Relaxed structures: I-4 ZnAl2Se4(001) on P41212 SiO2(001)

4 cells of ZnAl2Se4(001) on 5 of SiO2(001), with [100] along [120]; the film is strained by −0.1% and −0.1% in the plane and +0.1% along its normal. The learned potential PET-MAD placed the film on the substrate, for up to three pairs of terminations. DFT then relaxed up to 6 Å on each side of the interface, with the rest of the substrate held and the rest of the film rigid, and the same atoms of each slab alone.

The interface (32 Al, 110 O, 64 Se, 55 Si and 16 Zn atoms), relaxed in r2SCAN+rVV10:
277
Lattice="4.9536 9.9073 0 -9.9073 4.9536 0 0 0 53.76" pbc="T T F"
O -0.788 1.311 7.35
O -5.742 6.264 7.35
O -0.788 6.264 7.35
O -5.742 11.218 7.35
O -0.788 11.218 7.35
Si -9.432 5.897 8.095
Si -4.478 5.897 8.095
Si 0.475 5.897 8.095
Si -4.478 10.851 8.095
Si 0.475 10.851 8.095
O -8.805 4.433 8.262
O -3.851 4.433 8.262
O 1.103 4.433 8.262
O -3.851 9.386 8.262
O 1.103 9.386 8.262
O -3.611 1.916 9.03
O -8.564 6.87 9.03
O -3.611 6.87 9.03
O 1.343 6.87 9.03
O -3.611 11.824 9.03
Si -3.424 3.457 9.48
Si 1.529 3.457 9.48
Si -3.424 8.41 9.48
Si 1.529 8.41 9.48
Si -3.424 13.364 9.48
O -6.844 3.668 9.917
O -1.89 3.668 9.917
O -6.844 8.622 9.917
O -1.89 8.622 9.917
O 3.064 8.622 9.917
O -4.367 3.775 10.759
O 0.586 3.775 10.759
O -4.367 8.728 10.759
O 0.586 8.728 10.759
O -4.367 13.682 10.759
Si -5.907 3.99 11.193
Si -0.954 3.99 11.193
Si -5.907 8.944 11.193
Si -0.954 8.944 11.193
Si 4 8.944 11.193
O -6.117 5.529 11.631
O -1.163 5.529 11.631
O -6.117 10.483 11.631
O -1.163 10.483 11.631
O 3.79 10.483 11.631
O -1.302 3.046 12.451
O -6.256 7.999 12.451
O -1.303 7.999 12.451
O 3.651 7.999 12.451
O -1.303 12.953 12.451
Si -1.513 1.512 12.9
Si -6.466 6.466 12.9
Si -1.513 6.466 12.9
Si -6.466 11.42 12.9
Si -1.513 11.42 12.9
O -7.999 6.256 13.35
O -3.046 6.256 13.35
O 1.908 6.256 13.35
O -3.046 11.21 13.35
O 1.908 11.21 13.35
O -0.569 1.174 14.164
O -5.523 6.128 14.164
O -0.569 6.128 14.164
O -5.523 11.082 14.164
O -0.569 11.082 14.164
Si -8.943 5.918 14.614
Si -3.989 5.918 14.614
Si 0.964 5.918 14.614
Si -3.989 10.872 14.614
Si 0.964 10.872 14.614
O -8.733 4.385 15.064
O -3.779 4.385 15.064
O 1.174 4.385 15.064
O -3.779 9.338 15.064
O 1.174 9.338 15.064
O -3.651 1.908 15.878
O -8.605 6.862 15.878
O -3.651 6.862 15.878
O 1.302 6.862 15.878
O -3.651 11.815 15.878
Si -3.441 3.441 16.328
Si 1.512 3.441 16.328
Si -3.441 8.395 16.328
Si 1.513 8.395 16.328
Si -3.441 13.348 16.328
O -6.862 3.651 16.778
O -1.908 3.651 16.778
O -6.862 8.605 16.778
O -1.908 8.605 16.778
O 3.046 8.605 16.778
O -4.385 3.779 17.592
O 0.569 3.779 17.592
O -4.385 8.733 17.592
O 0.569 8.733 17.592
O -4.385 13.687 17.592
Si -5.918 3.989 18.042
Si -0.964 3.989 18.042
Si -5.918 8.943 18.042
Si -0.964 8.943 18.042
Si 3.989 8.943 18.042
O -6.128 5.523 18.492
O -1.174 5.523 18.492
O -6.128 10.476 18.492
O -1.174 10.476 18.492
O 3.779 10.476 18.492
O -1.302 3.046 19.306
O -6.256 7.999 19.306
O -1.303 7.999 19.306
O 3.651 7.999 19.306
O -1.303 12.953 19.306
Si -1.513 1.512 19.756
Si -6.466 6.466 19.756
Si -1.513 6.466 19.756
Si -6.466 11.42 19.756
Si -1.513 11.42 19.756
O 1.896 6.208 20.138
O -8.007 6.302 20.191
O -3.057 6.252 20.197
O 1.924 11.141 20.24
O -3.046 11.2 20.194
O -0.548 1.263 21.036
O -5.543 6.082 21.012
O -0.614 6.056 20.999
O -5.486 11.135 21.041
O -0.566 11.104 21.023
Si 0.924 5.778 21.346
Si -4.007 5.915 21.46
Si -8.918 6.004 21.492
Si 0.955 10.862 21.506
Si -3.933 11.021 21.531
O 1.094 4.238 21.745
O -8.72 4.48 21.946
O -3.775 4.414 21.991
O 1.041 9.309 21.973
O -3.672 9.528 22.125
O 1.195 6.68 22.628
O -3.628 1.916 22.746
O -3.732 6.957 22.655
O -3.425 12.008 22.707
O -8.468 6.909 22.767
Si 1.516 8.195 23.027
Si 1.48 3.521 23.149
O 3.086 8.245 23.248
Si -3.548 3.445 23.275
Si -3.508 8.417 23.255
Si -3.462 13.537 23.286
O -6.98 9.049 23.598
O -2.079 3.727 23.871
O -7.077 4.214 23.985
O -2.068 8.325 23.992
O -4.626 3.697 24.431
O 0.478 3.839 24.361
O 0.533 8.293 24.387
O -4.623 13.61 24.379
O -4.617 8.728 24.46
O -0.904 5.946 24.638
Si 3.854 7.98 24.706
O -5.938 11.234 24.743
Si -0.926 7.55 24.833
Si -6.045 9.633 24.785
Si -0.981 4.307 24.89
Si -5.838 4.655 24.945
O -5.368 6.186 24.94
O 2.839 8.781 25.648
Al -4.564 7.386 25.978
Al 1.194 8.63 26.2
O -0.81 8.007 26.368
Se -1.014 2.584 26.645
Se -6.728 8.49 26.693
Se -2.846 5.813 26.889
Se 0.342 10.788 26.863
Se -6.119 4.086 27.14
Se -3.492 9.563 27.055
Se -4.781 12.793 27.251
Se 1.477 6.595 27.368
Al -0.846 6.932 27.902
Al -2.894 1.782 28.22
Zn -1.584 10.289 28.433
Al -3.186 13.841 28.437
Zn 0.381 2.872 28.628
Zn -4.456 5.242 28.587
Al -5.237 9.244 28.553
Zn 3.264 7.729 28.683
Se 2.58 9.848 29.727
Se -0.106 4.793 29.847
Se -8.474 5.944 29.757
Se -1.042 8.334 29.826
Se -3.48 3.444 29.872
Se -5.026 7.225 29.9
Se -2.386 12.087 29.916
Se -5.997 10.826 30.136
Al -0.476 0.364 31.138
Al 1.838 5.234 31.138
Al -2.999 7.759 31.122
Al -5.429 2.804 31.158
Se -1.117 2.261 32.425
Se -6.07 4.738 32.425
Se -2.381 5.833 32.427
Se 1.36 7.215 32.425
Se -7.335 8.31 32.427
Se -3.593 9.692 32.425
Se 0.095 10.786 32.427
Se -4.858 13.263 32.427
Zn -2.986 1.568 33.862
Al 0.728 2.808 33.86
Zn -7.94 4.045 33.862
Al -4.226 5.285 33.86
Zn -0.51 6.522 33.862
Al 3.204 7.762 33.86
Zn -5.463 8.998 33.862
Al -1.749 10.239 33.86
Se -3.676 3.441 35.297
Se 0.18 4.652 35.297
Se -8.63 5.918 35.297
Se -4.774 7.128 35.297
Se -1.199 8.395 35.297
Se 2.657 9.605 35.297
Se -6.153 10.872 35.297
Se -2.297 12.082 35.297
Al -1.749 4.047 36.578
Al -6.703 6.524 36.578
Al 0.728 9 36.578
Al -4.226 11.477 36.578
Se -1.143 2.118 37.859
Se -6.096 4.594 37.859
Se -2.355 5.976 37.858
Se 1.334 7.071 37.859
Se -7.309 8.453 37.858
Se -3.62 9.548 37.859
Se 0.122 10.93 37.858
Se -4.832 13.407 37.858
Al -2.988 1.57 39.292
Zn 0.729 2.806 39.295
Al -7.941 4.047 39.292
Zn -4.225 5.283 39.295
Al -0.511 6.523 39.292
Zn 3.206 7.76 39.295
Al -5.465 9 39.292
Zn -1.748 10.237 39.295
Se -3.535 3.413 40.73
Se 0.039 4.68 40.729
Se -8.489 5.89 40.73
Se -4.915 7.157 40.729
Se -1.058 8.367 40.73
Se 2.516 9.633 40.729
Se -6.012 10.844 40.73
Se -2.438 12.11 40.729
Al -0.512 0.339 41.914
Al -2.989 7.77 41.914
Al -5.464 2.812 42.031
Al 1.966 5.289 42.031
Se -6.112 4.802 43.191
Se 1.318 7.278 43.191
Se -7.29 8.252 43.191
Se 0.141 10.729 43.191
Se -1.031 2.187 43.419
Se -2.468 5.914 43.415
Se -3.508 9.617 43.419
Se -4.945 13.345 43.415
Al 0.983 2.671 44.831
Al -1.749 4.052 44.845
Al -4.478 5.428 44.835
Al 2.952 7.905 44.835
Al -1.494 10.101 44.831
Al -4.226 11.482 44.845
Zn -7.806 4.324 44.866
Zn -0.376 6.801 44.866
Zn -5.6 8.722 44.874
Zn 1.83 11.199 44.874
Se -3.642 3.476 46.029
Se 0.154 4.622 46.022
Se -6.119 10.907 46.029
Se -2.322 12.052 46.022
Se -8.52 5.965 46.362
Se -4.871 7.086 46.368
Se -1.09 8.442 46.362
Se 2.56 9.563 46.368

The strained slab of I-4 ZnAl2Se4(001) alone (32 Al, 64 Se and 16 Zn atoms), relaxed in r2SCAN+rVV10:
112
Lattice="4.9536 9.9073 0 -9.9073 4.9536 0 0 0 33.6" pbc="T T F"
Se -5.97 5.258 7.043
Se -2.01 5.712 7.084
Se 1.454 7.709 7.052
Se -4.465 13.144 7.064
Se -1.379 1.67 7.181
Se -7.439 8.494 7.199
Se -3.851 9.134 7.179
Se -0.001 10.972 7.209
Al -3.976 6.716 7.803
Al 3.459 9.152 7.803
Zn -5.139 3.303 8.039
Zn 2.163 5.73 8.14
Al -7.881 4.361 8.449
Al -0.475 6.867 8.445
Zn 0.521 2.718 8.457
Zn -1.968 10.201 8.481
Al -5.635 8.941 8.74
Al 1.803 11.386 8.757
Se 0.127 4.899 9.846
Se -2.36 12.33 9.863
Se -3.553 3.48 9.975
Se -6.045 10.925 9.979
Se -8.489 6.028 10.057
Se -4.875 7.035 10.062
Se -1.07 8.523 10.061
Se 2.57 9.488 10.069
Al -0.479 0.367 11.322
Al -5.442 2.849 11.316
Al 1.988 5.326 11.327
Al -2.965 7.798 11.32
Se -1.11 2.295 12.601
Se -6.063 4.772 12.601
Se -2.374 5.867 12.602
Se 1.367 7.249 12.601
Se -7.328 8.344 12.602
Se -3.587 9.726 12.601
Se 0.102 10.821 12.602
Se -4.851 13.298 12.602
Zn -2.98 1.602 14.037
Al 0.734 2.843 14.035
Zn -7.933 4.079 14.037
Al -4.219 5.319 14.035
Zn -0.503 6.556 14.037
Al 3.211 7.796 14.035
Zn -5.456 9.033 14.037
Al -1.742 10.273 14.035
Se -3.669 3.476 15.472
Se 0.187 4.686 15.472
Se -8.623 5.953 15.472
Se -4.767 7.163 15.472
Se -1.192 8.429 15.472
Se 2.664 9.64 15.472
Se -6.146 10.906 15.472
Se -2.29 12.116 15.472
Al -1.742 4.081 16.754
Al -6.696 6.558 16.754
Al 0.735 9.035 16.754
Al -4.219 11.512 16.754
Se -1.136 2.152 18.034
Se -6.09 4.629 18.034
Se -2.348 6.011 18.033
Se 1.341 7.106 18.034
Se -7.302 8.488 18.033
Se -3.613 9.582 18.034
Se 0.129 10.964 18.033
Se -4.825 13.441 18.033
Al -2.981 1.604 19.467
Zn 0.736 2.841 19.47
Al -7.934 4.081 19.467
Zn -4.218 5.318 19.47
Al -0.504 6.558 19.467
Zn 3.213 7.794 19.47
Al -5.458 9.035 19.467
Zn -1.741 10.271 19.47
Se -3.528 3.447 20.905
Se 0.046 4.714 20.904
Se -8.482 5.924 20.905
Se -4.908 7.191 20.904
Se -1.052 8.401 20.905
Se 2.523 9.668 20.904
Se -6.005 10.878 20.905
Se -2.431 12.145 20.904
Al -0.505 0.374 22.089
Al -2.982 7.804 22.089
Al -5.457 2.847 22.206
Al 1.973 5.324 22.206
Se -6.105 4.836 23.367
Se 1.325 7.313 23.367
Se -7.283 8.287 23.366
Se 0.148 10.763 23.366
Se -1.024 2.221 23.594
Se -2.461 5.949 23.59
Se -3.501 9.652 23.594
Se -4.938 13.379 23.59
Al 0.99 2.705 25.006
Al -1.742 4.086 25.02
Zn -7.799 4.359 25.041
Al -4.471 5.462 25.01
Zn -0.369 6.835 25.041
Al 2.959 7.939 25.01
Zn -5.593 8.757 25.049
Al -1.487 10.136 25.006
Zn 1.837 11.233 25.049
Al -4.219 11.517 25.02
Se -3.635 3.511 26.204
Se 0.161 4.656 26.197
Se -6.112 10.941 26.204
Se -2.315 12.086 26.197
Se -8.513 6 26.537
Se -4.864 7.121 26.544
Se -1.083 8.477 26.537
Se 2.567 9.597 26.544

The interface (32 Al, 110 O, 64 Se, 55 Si and 16 Zn atoms), relaxed in r2SCAN+rVV10:
277
Lattice="4.9536 9.9073 0 -9.9073 4.9536 0 0 0 53.76" pbc="T T F"
O -1.911 1.301 6.943
O -6.865 6.255 6.943
O -1.911 6.255 6.943
O 3.043 6.255 6.943
O -1.911 11.208 6.943
Si -8.001 5.896 7.869
Si -3.047 5.896 7.869
Si 1.906 5.896 7.869
Si -3.047 10.85 7.869
Si 1.906 10.85 7.869
O -8.646 4.457 8.168
O -3.693 4.457 8.168
O 1.261 4.457 8.168
O -3.693 9.41 8.168
O 1.261 9.41 8.168
O -3.732 1.936 8.94
O -8.686 6.889 8.94
O -3.732 6.889 8.94
O 1.221 6.889 8.94
O -3.732 11.843 8.94
Si -3.45 3.454 9.415
Si 1.504 3.454 9.415
Si -3.45 8.407 9.415
Si 1.504 8.407 9.415
Si -3.45 13.361 9.415
O -6.868 3.633 9.888
O -1.915 3.633 9.888
O -6.868 8.587 9.888
O -1.915 8.587 9.888
O 3.039 8.587 9.888
O -4.394 3.786 10.676
O 0.56 3.786 10.676
O -4.394 8.74 10.676
O 0.56 8.74 10.676
O -4.394 13.693 10.676
Si -5.921 3.989 11.143
Si -0.968 3.989 11.143
Si -5.922 8.943 11.143
Si -0.968 8.943 11.143
Si 3.986 8.942 11.143
O -6.139 5.525 11.587
O -1.185 5.525 11.587
O -6.139 10.479 11.587
O -1.185 10.478 11.587
O 3.769 10.479 11.587
O -1.302 3.046 12.408
O -6.256 7.999 12.408
O -1.303 7.999 12.408
O 3.651 7.999 12.408
O -1.303 12.953 12.408
Si -1.513 1.512 12.858
Si -6.466 6.466 12.858
Si -1.513 6.466 12.858
Si -6.466 11.42 12.858
Si -1.513 11.42 12.858
O -7.999 6.256 13.308
O -3.046 6.256 13.308
O 1.908 6.256 13.308
O -3.046 11.21 13.308
O 1.908 11.21 13.308
O -0.569 1.174 14.122
O -5.523 6.128 14.122
O -0.569 6.128 14.122
O -5.523 11.082 14.122
O -0.569 11.082 14.122
Si -8.943 5.918 14.571
Si -3.989 5.918 14.571
Si 0.964 5.918 14.571
Si -3.989 10.872 14.571
Si 0.964 10.872 14.571
O -8.733 4.385 15.021
O -3.779 4.385 15.021
O 1.174 4.385 15.021
O -3.779 9.338 15.021
O 1.174 9.338 15.021
O -3.651 1.908 15.835
O -8.605 6.862 15.835
O -3.651 6.862 15.835
O 1.302 6.862 15.835
O -3.651 11.815 15.835
Si -3.441 3.441 16.285
Si 1.512 3.441 16.285
Si -3.441 8.395 16.285
Si 1.513 8.395 16.285
Si -3.441 13.348 16.285
O -6.862 3.651 16.735
O -1.908 3.651 16.735
O -6.862 8.605 16.735
O -1.908 8.605 16.735
O 3.046 8.605 16.735
O -4.385 3.779 17.549
O 0.569 3.779 17.549
O -4.385 8.733 17.549
O 0.569 8.733 17.549
O -4.385 13.687 17.549
Si -5.918 3.989 17.999
Si -0.964 3.989 17.999
Si -5.918 8.943 17.999
Si -0.964 8.943 17.999
Si 3.989 8.943 17.999
O -6.128 5.523 18.449
O -1.174 5.523 18.449
O -6.128 10.476 18.449
O -1.174 10.476 18.449
O 3.779 10.476 18.449
O -1.302 3.046 19.263
O -6.256 7.999 19.263
O -1.303 7.999 19.263
O 3.651 7.999 19.263
O -1.303 12.953 19.263
Si -1.513 1.512 19.713
Si -6.466 6.466 19.713
Si -1.513 6.466 19.713
Si -6.466 11.42 19.713
Si -1.513 11.42 19.713
O 1.837 11.391 19.841
O -8.022 6.314 20.121
O -3.029 6.199 20.198
O 1.925 6.257 20.242
O -2.999 11.223 20.371
O -5.534 10.781 20.849
O -0.61 1.146 20.991
O -0.535 6.13 20.987
O -5.512 6.153 20.992
O -0.538 11.151 20.97
Si 1.036 10.935 21.142
O 1.359 9.352 21.232
Si -8.948 5.982 21.396
Si -3.978 5.954 21.489
Si 0.988 6.042 21.544
Si -4.097 10.912 21.542
O -8.587 4.498 21.874
O -3.807 4.459 22.071
O 1.27 4.632 22.305
O -3.729 9.562 22.343
O -3.326 1.895 22.374
O -8.667 6.993 22.614
O -4.438 12.059 22.625
O -3.558 6.989 22.653
O 1.317 7.169 22.671
Si 1.551 8.764 22.718
Si -3.743 13.407 23.136
Si -3.546 3.292 23.152
O 3.028 9.22 23.18
Si 1.412 3.438 23.378
Si -3.446 8.401 23.425
O -2.276 12.884 23.534
O 0.419 9.534 23.569
O -2.238 3.66 24.041
O -2.011 8.621 24.104
O -4.74 3.107 24.198
O -7.072 8.373 24.162
O -4.568 14.15 24.325
O 0.31 3.536 24.557
O -4.55 8.332 24.638
Si 3.784 9.655 24.555
O -5.908 5.962 24.674
Si -0.721 9.397 24.711
O -1.262 1.377 24.817
Si -1.26 12.563 24.759
Si -5.926 7.546 24.93
Si -1.132 2.978 24.997
O -1.172 10.943 25.079
O 3.048 8.853 25.709
O -0.015 8.454 25.82
Al -6.059 4.774 25.965
Al 1.598 8.387 26.498
Se -1.281 4.364 27.01
Se 2.456 6.2 27.263
Se -6.109 7.233 27.31
Se 0.298 0.717 27.431
Se -2.624 9.392 27.517
Se -3.511 11.712 27.541
Se -4.876 3.483 27.593
Se 1.284 10.197 27.938
Zn 0.63 5.25 28.524
Al -2.941 4.093 28.772
Al -8.061 6.593 28.822
Zn -4.229 8.032 28.81
Al -5.63 11.59 28.832
Al -0.625 9.369 29.022
Zn 3.449 10.451 29.015
Zn -1.817 12.833 29.05
Se -0.046 7.245 30.014
Se -3.631 6.026 30.089
Se 1.2 3.511 30.186
Se -4.981 9.807 30.301
Se -2.23 2.499 30.417
Se -7.229 4.925 30.375
Se 3.764 8.418 30.359
Se -1.28 11.013 30.593
Al -1.81 6.676 31.537
Al -6.852 9.13 31.582
Al 0.769 11.675 31.604
Al -4.231 14.115 31.582
Se 0.013 1.163 32.867
Se -4.941 3.64 32.867
Se -1.119 4.779 32.868
Se 2.489 6.116 32.867
Se -6.072 7.256 32.868
Se -2.464 8.593 32.867
Se 1.358 9.733 32.868
Se -3.595 12.209 32.868
Zn -3.029 4.207 34.304
Al 0.686 5.448 34.301
Zn -7.983 6.684 34.304
Al -4.268 7.924 34.301
Zn -0.553 9.161 34.304
Al 3.163 10.401 34.301
Zn -5.506 11.637 34.304
Al -1.791 12.878 34.301
Se -2.459 2.297 35.738
Se 1.352 3.643 35.738
Se -7.413 4.774 35.738
Se -3.602 6.12 35.738
Se 0.018 7.251 35.738
Se 3.829 8.596 35.738
Se -4.936 9.728 35.738
Se -1.125 11.073 35.738
Al -0.553 2.971 37.02
Al -5.507 5.448 37.02
Al 1.924 7.924 37.02
Al -3.03 10.401 37.02
Se 0.12 1.064 38.3
Se -4.834 3.541 38.3
Se -1.226 4.878 38.299
Se 2.597 6.017 38.3
Se -6.179 7.355 38.299
Se -2.357 8.494 38.3
Se 1.251 9.832 38.299
Se -3.703 12.309 38.299
Al -3.029 4.209 39.733
Zn 0.686 5.445 39.736
Al -7.983 6.686 39.733
Zn -4.268 7.922 39.736
Al -0.553 9.163 39.733
Zn 3.163 10.399 39.736
Al -5.506 11.64 39.733
Zn -1.791 12.876 39.736
Se -2.363 2.404 41.17
Se 1.256 3.536 41.171
Se -7.317 4.881 41.17
Se -3.697 6.012 41.171
Se 0.114 7.358 41.17
Se 3.733 8.489 41.171
Se -4.84 9.835 41.17
Se -1.22 10.966 41.171
Al -1.795 6.693 42.355
Al -4.272 14.124 42.355
Al -6.747 9.166 42.472
Al 0.683 11.643 42.472
Se -4.946 3.716 43.633
Se 2.485 6.192 43.633
Se -6.074 7.183 43.632
Se 1.356 9.659 43.632
Se -0.011 1.052 43.86
Se -1.098 4.896 43.857
Se -2.488 8.483 43.86
Se -3.575 12.327 43.857
Al -0.556 2.975 45.286
Zn -3.304 4.35 45.307
Al 0.802 5.713 45.276
Zn -7.708 6.545 45.316
Al -4.39 7.661 45.272
Zn -0.277 9.022 45.316
Al 3.041 10.138 45.272
Al -3.033 10.405 45.286
Zn -5.781 11.78 45.307
Al -1.675 13.144 45.276
Se -2.42 2.288 46.463
Se 1.304 3.65 46.47
Se -4.897 9.719 46.463
Se -1.173 11.081 46.47
Se -7.31 4.798 46.81
Se -3.718 6.091 46.803
Se 0.121 7.275 46.81
Se 3.713 8.568 46.803
